Relaxed point defects in VCu3Se4 (P-43m)

Each is one defect in a periodic cell, named by the atoms that it adds and removes. Nearby atoms may have rearranged, and its site needn't be the most stable one. Unless it was free, the lattice is the bulk crystal's, which may come from another functional.

One Cu vacancy (Cu23Se32V8), relaxed in r2SCAN:
63
Lattice="11.1617 0 0 0 11.1617 0 0 0 11.1617" pbc="T T T"
V 0.003 0 0
V 5.577 0 0
Cu 8.371 0 0
Cu 0.004 2.774 0.029
Cu 2.79 5.581 0
V 5.586 5.581 0
Cu 8.371 5.581 0
V 11.157 5.581 0
Cu 5.577 8.388 0.029
Se 1.372 1.303 1.303
Se 4.233 4.22 1.344
Se 1.348 6.942 1.344
Se 4.209 9.858 1.303
Se 6.941 1.36 1.36
Se 9.807 4.231 1.361
Se 6.936 6.931 1.361
Se 9.801 9.802 1.36
Cu 0.004 0.029 2.774
Cu 0.004 5.585 2.79
Cu 5.576 5.576 2.79
Cu 5.577 11.133 2.774
Se 4.233 1.344 4.22
Se 9.807 1.361 4.231
Se 1.356 4.226 4.226
Se 6.934 4.227 4.227
Se 4.224 6.936 4.226
Se 9.809 6.935 4.227
Se 1.348 9.817 4.22
Se 6.936 9.801 4.231
Cu 2.79 0 5.581
V 5.586 0 5.581
Cu 8.371 0 5.581
V 11.157 0 5.581
Cu 0.004 2.79 5.585
Cu 5.576 2.79 5.576
V 0.003 5.581 5.581
Cu 2.79 5.581 5.581
V 5.578 5.581 5.581
Cu 8.371 5.581 5.581
Cu 0.004 8.372 5.576
Cu 5.576 8.372 5.585
Se 1.348 1.344 6.942
Se 6.936 1.361 6.931
Se 4.224 4.226 6.936
Se 9.809 4.227 6.935
Se 1.356 6.936 6.936
Se 6.934 6.935 6.935
Se 4.233 9.817 6.942
Se 9.807 9.801 6.931
Cu 5.577 0.029 8.388
Cu 0.004 5.576 8.372
Cu 5.576 5.585 8.372
Cu 0.004 11.133 8.388
Se 9.801 1.36 9.802
Se 1.348 4.22 9.817
Se 6.936 4.231 9.801
Se 4.233 6.942 9.817
Se 9.807 6.931 9.801
Se 6.941 9.802 9.802
Se 4.209 1.303 9.858
Se 1.372 9.858 9.858
Cu 5.577 2.774 11.133
Cu 0.004 8.388 11.133
